Relaxed structures: amorphous Ta34Bi25Ti25Zr16 oxide

A learned potential made each cell by melting and quenching, and DFT then relaxed it at 0 K.

A cell of the glass, with its volume free (Bi9O67Ta11Ti8Zr5), relaxed in r2SCAN+rVV10:
100
Lattice="11.1698 0 0 0 11.1698 0 0 0 11.1698" pbc="T T T"
Bi 3.952 0.11 0.037
O 8.377 1.222 0.164
O 10.428 3.637 0.397
Ta 10.948 5.469 0.392
Ti 5.068 6.182 0.39
Bi 8.255 8.224 0.661
O 2.905 9.257 0.718
Ti 9.876 1.925 0.841
O 4.57 4.553 0.905
O 0.47 7.326 1.109
O 3.682 2.102 1.337
O 9.18 6.029 1.583
O 10.028 9.479 1.581
O 5.201 10.278 1.581
O 5.077 7.414 1.661
O 0.583 5.107 2.178
Ta 3.861 8.836 2.28
O 10.476 1.009 2.364
Ta 4.532 3.29 2.405
O 8.934 3.068 2.491
O 6.49 3.757 2.46
O 7.738 9.295 2.609
Ti 1.018 6.771 2.827
O 8.06 0.468 2.965
O 3.134 4.476 3.012
Zr 8.273 5.018 2.968
O 2.679 7.49 3.018
O 5.63 1.323 3.146
Ti 6.373 10.339 3.134
Ta 9.614 10.485 3.071
Ti 7.375 2.174 3.167
Bi 0.091 2.963 3.435
O 2.932 10.235 3.368
O 5.213 9.025 3.778
O 1.764 1.673 3.85
O 11.087 7.579 4.089
O 0.172 10.507 4.073
O 9.812 5.001 4.277
O 7.141 5.892 4.413
Ti 1.992 0.042 4.518
O 4.479 3.1 4.506
O 1.392 5.481 4.657
O 9.097 9.621 4.744
O 7.419 2.552 4.863
Ta 3.145 4.484 4.939
O 6.566 10.824 5.067
Zr 5.234 1.27 5.266
O 10.556 2.641 5.445
Ta 10.895 6.018 5.525
O 4.206 5.771 5.617
Bi 4.049 8.126 5.641
Zr 11.016 9.156 5.675
O 3.389 0.71 5.752
O 9.12 6.9 6.027
O 1.694 9.965 6.117
O 2.166 3.409 6.187
Ta 7.371 6.291 6.243
O 8.771 0.678 6.28
Ti 8.08 10.299 6.315
O 6.107 7.746 6.393
O 0.484 7.455 6.608
O 5.936 2.089 6.908
Zr 8.155 2.516 6.873
O 7.594 4.505 6.941
O 4.492 9.89 6.896
Ta 0.477 2.994 6.964
O 11.012 4.868 7.019
O 0.937 1.085 7.198
O 9.651 9.41 7.157
Zr 2.832 11.01 7.687
O 3.452 7.619 7.775
O 9.945 2.424 7.97
O 7.097 10.416 8.012
O 7.653 6.711 8.305
O 2.709 4.967 8.355
Bi 9.969 7.539 8.51
Bi 5.503 8.879 8.537
O 3.644 1.63 8.619
O 7.476 1.987 8.756
Ti 5.471 2.191 8.761
Ta 11.116 0.998 9.02
O 0.931 2.827 8.995
Ta 2.518 6.69 9.074
O 1.222 10.734 9.122
O 9.47 0.088 9.169
O 5.364 3.826 9.344
O 3.895 10.136 9.313
O 0.994 7.796 9.429
Bi 7.711 4.951 9.511
Ta 7.646 0.218 9.795
Bi 2.725 3.533 9.925
O 9.698 5.873 10.138
O 5.79 0.922 10.21
O 3.868 6.859 10.339
O 9.769 8.704 10.296
O 1.392 5.355 10.554
O 7.166 9.774 10.627
O 11.162 1.16 10.929
O 6.771 6.216 10.955
Bi 0.585 9.267 11.094

A cell of the glass, with its volume free (Bi7O66Ta11Ti8Zr6), relaxed in r2SCAN+rVV10:
98
Lattice="10.8418 0 0 0 10.8418 0 0 0 10.8418" pbc="T T T"
O 5.967 7.049 0.168
O 6.968 9.757 0.239
O 9.042 1.513 0.29
Ti 2.267 1.617 0.338
O 1.246 8.888 0.286
Ta 7.748 7.897 0.446
O 9.614 8.059 0.415
O 4.109 3.39 0.486
O 0.737 0.749 0.656
O 8.076 5.873 0.699
O 0.94 5.363 0.81
O 3.631 6.1 0.834
Ti 5.243 10.594 0.817
Bi 6.016 5.072 1.244
Ta 2.622 4.511 1.263
O 3.364 0.524 1.494
Ti 10.083 0.865 1.69
Bi 9.413 4.535 1.702
O 6.004 1.114 1.776
O 7.643 3.349 1.899
O 2.058 2.694 1.981
O 5.04 9.235 2.047
Bi 2.498 8.654 2.201
O 9.768 10.055 2.23
O 7.622 8.604 2.413
O 6.294 6.426 2.874
O 2.794 4.862 3.096
O 8.342 1.105 3.173
Ta 6.607 2.201 3.207
Zr 2.647 1.277 3.327
O 0.109 1.598 3.26
Ti 5.791 8.133 3.327
O 8.951 5.932 3.4
O 1.182 7.279 3.414
Ta 8.362 9.968 3.615
O 4.528 1.9 3.714
O 6.162 3.977 3.714
O 3.963 7.675 3.686
O 2.201 10.149 3.831
O 6.611 9.747 4.395
Zr 10.318 6.901 4.517
Zr 7.183 5.467 4.648
Zr 2.787 6.238 4.565
Ti 9.775 1.842 4.677
O 8.936 3.442 4.709
O 9.39 8.767 4.686
O 4.798 5.645 4.995
O 6.559 1.703 5.126
O 6.676 7.453 5.1
O 9.118 0.2 5.359
O 0.702 5.558 5.392
O 2.867 1.21 5.453
O 4.458 9.725 5.647
Ta 4.765 1.795 5.796
Ti 2.569 9.753 5.764
O 0.093 2.499 5.944
O 9.007 5.741 5.934
O 2.191 8.014 5.865
Ti 10.014 4.239 6.31
Ta 6.002 8.832 6.309
O 0.632 10.498 6.381
O 4.4 3.428 6.601
O 6.691 4.91 6.626
O 10.475 7.813 6.586
Ta 9.791 9.577 6.646
O 2.898 5.696 6.654
Ta 4.777 5.386 6.856
O 7.789 9.386 6.957
O 5.181 7.3 7.14
Bi 1.469 1.486 7.438
Zr 1.247 6.657 7.434
O 4.918 1.027 7.464
O 2.811 10.308 7.574
O 8.917 3.622 7.681
O 0.435 4.606 7.774
O 5.573 9.506 8.16
O 7.992 1.007 8.473
Bi 7.705 5.278 8.559
O 1.542 8.266 8.575
O 9.883 9.676 8.608
O 10.649 1.707 8.807
O 5.2 5.256 8.85
Ti 4.089 10.6 8.865
Zr 7.28 10.084 9.06
O 2.262 5.779 9.189
O 10.618 6.585 9.271
Ta 8.992 2.303 9.385
Bi 5.053 2.809 9.361
O 7.794 8.091 9.391
O 3.016 1.208 9.534
O 7.161 3.44 9.651
Ta 0.677 4.798 9.722
Bi 4.117 7.138 9.803
Ta 0.078 8.439 9.817
O 5.607 0.673 9.922
O 9.742 4.07 10.192
O 1.727 3.334 10.373
O 4.057 9.553 10.378

A cell of the glass, with its volume free (Bi9O67Ta11Ti8Zr5), relaxed in r2SCAN+rVV10:
100
Lattice="11.1839 0 0 0 11.1839 0 0 0 11.1839" pbc="T T T"
O 6.154 0.196 0.285
O 2.694 2.885 0.272
Ti 7.019 9.694 0.306
O 5.971 6.279 0.495
O 1.121 8.286 0.645
O 9.123 2.098 0.691
O 2.966 10.788 0.843
Ti 6.162 4.493 1.049
O 2.162 5.253 1.057
O 5.2 9.081 1.157
O 10.794 6.335 1.299
O 0.541 1.576 1.678
Ti 9.436 5.171 1.678
O 7.665 8.694 1.762
Ti 2.204 9.492 1.856
O 4.745 4.152 1.996
Ta 1.401 6.717 2.044
O 3.005 7.777 2.073
Bi 9.807 9.225 2.239
O 9.103 0.003 2.323
O 7.564 4.704 2.279
Bi 4.845 11.092 2.265
Ta 9.912 1.686 2.356
Bi 2.748 3.643 2.545
O 0.709 10.323 2.542
O 10.101 3.776 2.561
Bi 5.845 7.68 2.638
O 3.195 1.301 3.16
O 0.55 7.646 3.521
O 3.017 10.05 3.509
O 8.323 2.248 3.554
O 2.129 5.654 3.618
O 9.288 6.078 3.589
Ti 1.441 0.365 3.896
O 5.531 9.496 3.86
O 10.777 1.137 4.168
O 5.627 1.387 4.276
Zr 8.396 4.295 4.294
O 9.454 9.011 4.344
O 4.152 7.39 4.528
O 4.031 3.734 4.591
Ti 7.375 1.383 4.867
Ta 3.861 1.975 4.94
O 1.827 2.054 4.884
Zr 10.315 7.238 4.928
O 6.985 5.782 5.206
Ta 4.115 9.272 5.169
O 7.614 10.83 5.191
Ta 2.547 6.587 5.309
O 9.975 3.807 5.423
O 1.221 10.723 5.453
O 7.204 3.15 5.667
O 0.713 6.273 5.92
O 2.384 8.482 5.893
O 4.005 11.175 5.89
Bi 11.06 2.089 6.098
Zr 9.127 10.07 6.278
O 8.833 1.416 6.491
O 10.734 8.651 6.471
O 9.322 6.154 6.595
O 3.304 5.679 6.685
O 7.845 8.302 6.658
O 5.085 8.958 6.707
O 3.641 2.226 6.875
Ta 7.418 6.351 6.88
Ti 0.97 9.706 7.046
Ta 7.896 2.834 7.525
O 10.716 10.872 7.521
O 7.355 4.679 7.819
Bi 10.963 5.436 7.843
Ta 3.908 0.534 7.868
O 6.184 2.114 7.881
Bi 4.239 4.135 7.894
Zr 6.558 9.156 8.073
O 2.304 10.896 8.12
O 6.077 6.997 8.213
O 8.28 10.311 8.163
O 9.657 3.563 8.321
O 1.45 8.455 8.457
O 2.209 3.805 8.555
O 5.448 10.819 8.594
O 10.203 7.032 9.171
O 4.083 1.667 9.415
O 8.135 1.945 9.371
Ti 9.7 10.875 9.43
O 10.607 1.231 9.891
O 1.442 6.205 9.938
Ta 0.481 7.914 9.927
Zr 6.102 1.528 9.954
O 4.007 5.095 9.972
O 6.57 8.653 10.056
O 10.892 9.699 10.073
Bi 4.816 7.164 10.189
Ta 9.678 3.011 10.272
O 0.301 3.657 10.446
Ta 2.148 4.442 10.357
O 8.543 10.415 10.802
Bi 1.578 1.114 10.999
O 6.19 3.209 10.954
O 9 4.598 11.122

A cell of the glass, with its volume free (Bi8O70Ta12Ti9Zr5), relaxed in r2SCAN+rVV10:
104
Lattice="11.1312 0 0 0 11.1312 0 0 0 11.1312" pbc="T T T"
O 5.825 1.569 0.106
O 8.792 11.037 0.156
O 7.532 8.007 0.363
Bi 3.113 3.518 0.513
O 8.494 2.256 0.598
O 3.249 7.745 0.625
Ti 9.62 7.644 0.849
O 6.548 10.194 0.76
Zr 10.849 10.438 0.764
O 9.994 4.307 0.933
O 0.188 7.111 0.93
Zr 5.369 8.422 0.881
Ti 7.293 0.891 1.055
Ta 10.277 2.422 1.278
O 7.465 5.13 1.374
Ta 1.932 6.648 1.425
Zr 3.017 10.787 1.371
O 0.978 3.021 1.977
O 9.843 9.166 2.038
O 10.302 0.741 2.378
O 3.756 1.286 2.441
O 4.288 9.515 2.377
O 1.265 10.619 2.352
O 5.053 4.305 2.467
Ta 9.118 4.902 2.524
O 2.447 5.183 2.518
O 8.935 6.869 2.507
O 5.647 7.22 2.487
O 7.199 1.045 2.818
O 9.404 3.005 3.044
O 1.729 7.709 3.055
O 10.917 5.167 3.249
Ta 5.944 5.543 3.355
Ti 1.236 4.062 3.489
O 7.614 4.545 3.875
Ta 0.287 0.196 3.952
Bi 8.933 8.546 3.985
O 1.685 1.481 4.129
Ta 3.744 1.623 4.281
Bi 4.592 8.984 4.446
Bi 7.865 2.243 4.471
O 0.098 9.521 4.488
O 2.916 3.547 4.647
O 4.665 5.797 4.801
O 7.201 7.026 4.786
O 10.295 7.16 4.764
Ta 1.024 7.568 4.813
O 4.001 10.952 4.761
O 9.851 0.898 4.997
O 5.4 2.224 5.016
O 0.309 3.39 5.077
O 1.74 5.86 5.198
O 2.654 8.687 5.364
O 0.913 0.262 5.991
Ta 3.41 4.972 6.023
Ti 1.368 2.41 6.193
Bi 10.136 5.057 6.32
O 3.167 1.625 6.37
O 8.849 10.072 6.366
Ti 7.138 7.188 6.557
O 6.188 0.447 6.673
O 6.379 8.905 6.681
O 8.598 3.652 6.786
O 0.683 7.988 6.773
Ta 10.143 0.395 6.947
O 4.637 3.834 6.852
Zr 1.664 9.711 6.912
Ta 5.036 1.952 7.12
O 1.941 3.907 7.154
O 8.802 6.736 7.181
O 5.888 6.209 7.356
O 11.124 2.032 7.49
Ta 7.335 10.315 7.533
O 3.269 5.979 7.693
O 8.628 0.88 8.022
O 11.054 10.28 8.041
O 6.342 2.541 8.33
O 11.013 5.414 8.308
O 2.737 9.86 8.504
O 4.169 1.141 8.679
Bi 10.289 7.631 8.67
Bi 8.241 3.13 8.798
O 8.181 8.986 8.784
Zr 1.794 5.122 8.985
Ta 5.013 5.984 9.058
O 4.265 7.756 9.227
O 6.524 10.687 9.354
Bi 1.645 1.117 9.477
O 6.873 5.048 9.465
O 1.543 7.356 9.455
O 3.968 4.586 9.724
O 1.735 3.196 9.89
Ti 2.762 8.602 9.888
Ti 5.003 0.411 10.149
O 9.181 6.445 10.486
Ti 7.909 9.648 10.539
O 9.922 8.991 10.67
Ti 7.42 6.015 10.926
O 5.611 6.619 10.862
O 4.214 9.948 10.897
O 3.146 1.155 11.046
O 1.553 9.984 11.008
O 0.021 1.267 11.076
O 1.923 5.328 11.118

A cell of the glass, with its volume free (Bi9O67Ta11Ti8Zr5), relaxed in r2SCAN+rVV10:
100
Lattice="10.9518 0 0 0 10.9518 0 0 0 10.9518" pbc="T T T"
O 10.858 2.088 0.175
O 5.936 0.799 0.277
Zr 3.814 1.117 0.329
O 0.389 7.678 0.487
Ta 9.869 6.454 0.698
O 8.399 0.395 0.762
O 8.357 7.723 0.837
O 2.925 2.679 1.046
O 4.659 7.309 1.107
O 3.888 10.09 1.098
Ti 10.17 0.356 1.316
O 6.673 9.666 1.381
Bi 1.087 3.746 1.545
O 2.317 5.632 1.592
Bi 6.413 5.884 1.572
O 9.727 4.788 1.753
Ta 6.457 0.685 2.196
Ta 4.838 8.892 2.182
O 10.185 9.841 2.3
O 4.729 1.554 2.356
O 5.141 4.4 2.416
O 0.111 1.482 2.591
O 7.28 2.327 2.56
Zr 8.426 8.886 2.626
O 9.886 7.08 2.707
O 6.472 7.711 3.071
Ti 4.155 3.21 3.182
Bi 1.342 7.232 3.264
O 7.838 10.806 3.437
O 7.702 5.221 3.481
O 3.51 8.424 3.498
O 5.404 10.344 3.486
O 2.231 3.003 3.57
Ti 9.577 5.232 3.625
O 0.619 5.074 3.692
O 2.508 0.161 4.066
Ta 1.146 1.392 4.133
Zr 7.298 3.209 4.397
O 3.596 4.776 4.531
O 9.374 3.616 4.57
O 5.184 2.906 4.705
O 8.452 8.812 4.656
Ti 1.838 4.407 5.113
O 0.315 8.294 5.064
O 10.78 0.564 5.219
Bi 7.204 6.983 5.194
Bi 3.869 9.864 5.15
O 7.844 1.561 5.402
O 9.591 6.23 5.357
O 1.822 6.379 5.436
Ta 7.521 10.505 5.428
O 0.948 2.715 5.54
O 6.722 4.526 5.909
O 4.999 6.542 5.857
Ta 4.826 4.572 6.105
O 6.308 8.929 6.106
O 5.769 0.394 6.159
Zr 10.856 9.831 6.312
Ta 0.16 6.743 6.379
Bi 9.919 2.749 6.557
O 2.063 9.682 6.637
O 2.887 3.973 6.749
O 0.301 4.732 6.678
O 8.842 10.396 6.674
O 3.184 1.113 7.298
O 5.006 2.913 7.397
O 10.451 8.198 7.5
Bi 5.276 7.682 7.741
Ta 5.209 0.947 7.826
O 4.89 5.324 8.01
O 7.284 7.005 8.043
Ti 2.892 2.717 8.128
O 1.079 6.457 8.246
O 0.945 2.61 8.3
O 0.4 10.559 8.264
O 4.377 10.225 8.417
Ti 2.493 10.253 8.377
O 9.735 4.195 8.557
O 6.734 0.376 8.83
Ta 0.679 4.713 8.776
O 9.454 1.558 8.921
O 6.96 3.457 9.138
Ti 5.311 3.958 9.223
O 2.481 4.219 9.414
O 2.072 8.821 9.357
Ta 0.204 1.153 9.516
O 4.379 2.183 9.501
O 9.771 7.063 9.648
Zr 0.039 8.706 9.613
Ti 7.954 7.411 9.671
O 8.781 9.377 9.705
O 2.272 0.74 9.789
O 6.379 8.614 9.948
Bi 8.725 3.421 10.266
Ta 7.225 10.271 10.353
O 0.159 5.049 10.6
O 8.126 5.628 10.624
O 4.994 4.99 10.702
Bi 3.203 6.247 10.751
O 10.944 10.516 10.776

A cell of the glass, with its volume free (Bi7O66Ta11Ti8Zr6), relaxed in r2SCAN+rVV10:
98
Lattice="10.6994 0 0 0 10.6994 0 0 0 10.6994" pbc="T T T"
O 8.918 5.272 0.069
O 4.956 8.476 0.124
O 3.92 4.509 0.15
Ti 6.708 9.334 0.157
O 5.847 2.695 0.341
O 1.589 3.435 0.304
Ti 1.285 0.096 0.533
O 3.131 6.958 0.571
O 0.068 9.482 0.601
Zr 1.94 5.288 0.909
Ta 4.868 1.071 1.098
Bi 9.479 7.638 1.157
O 6.769 0.255 1.309
O 5.73 5.987 1.258
O 9.671 2.646 1.386
Ta 7.711 2.051 1.478
O 7.321 8.439 1.709
Ta 3.465 8.514 1.713
O 0.19 5.798 1.832
O 7.433 3.884 1.888
Zr 5.081 4.176 2.017
Ti 9.188 4.714 2.022
O 3.988 10.386 2.025
O 1.037 1.028 2.087
O 3.725 2.448 2.067
O 8.284 6.207 2.574
O 3.119 4.987 2.666
Ti 6.431 6.965 2.731
O 5.953 2.036 2.763
O 4.822 7.91 2.826
O 1.939 8.446 2.803
O 9.804 8.497 3.01
O 8.602 1.239 3.068
Ta 10.498 1.874 3.259
O 10.122 3.846 3.428
O 5.87 5.331 3.65
Ti 3.325 2.044 3.844
O 1.675 2.607 3.95
Bi 8.361 9.772 4.127
O 10.488 10.63 4.119
Bi 1.489 4.919 4.241
Ti 0.599 8.547 4.153
O 7.495 3.545 4.538
O 3.756 0.499 4.725
O 0.526 6.879 4.788
O 6.787 7.443 4.756
O 4.334 3.138 4.94
Bi 6.243 1.972 5.074
O 8.799 5.536 5.245
O 10.427 2.08 5.252
Ta 6.91 5.288 5.327
O 9.644 8.695 5.556
O 1.529 9.431 5.572
O 4.436 8.822 5.815
O 8.469 0.405 5.959
Zr 0.029 0.245 6.212
O 2.538 4.878 6.199
O 5.194 6.053 6.252
Ta 3.095 10.33 6.326
Bi 9.127 3.283 6.471
Zr 9.708 6.882 6.461
Ta 5.867 7.924 6.516
O 6.292 3.837 6.598
O 1.857 0.989 6.724
Zr 4.325 4.349 7.061
O 10.601 4.828 7.105
O 7.51 6.447 7.127
O 7.052 9.312 7.094
O 0.993 7.146 7.312
O 4.409 0.057 7.71
O 9.65 1.567 7.846
Ta 8.174 0.044 7.907
Ta 1.585 5.41 7.949
O 10.003 9.821 7.869
O 6.935 1.511 8.006
O 2.449 9.327 8.088
O 3.544 5.706 8.448
O 4.919 8.02 8.384
O 2.013 3.48 8.452
O 4.684 3.007 8.615
O 8.209 3.975 8.571
O 9.439 7.055 8.58
Bi 0.57 8.485 9.043
Ti 6.623 2.984 9.134
O 6.16 4.998 9.25
Ta 8.013 5.898 9.189
Ta 4.046 9.575 9.178
O 7.932 9.87 9.644
O 1.14 5.88 9.732
Bi 10.248 2.804 9.785
O 0.602 0.965 9.887
Ti 3.102 3.035 9.861
Zr 4.901 6.41 10.045
O 6.988 7.296 9.974
O 5.369 0.004 10.141
O 8.074 2.069 10.264
O 3.32 1.319 10.514
O 2.667 9.483 10.664
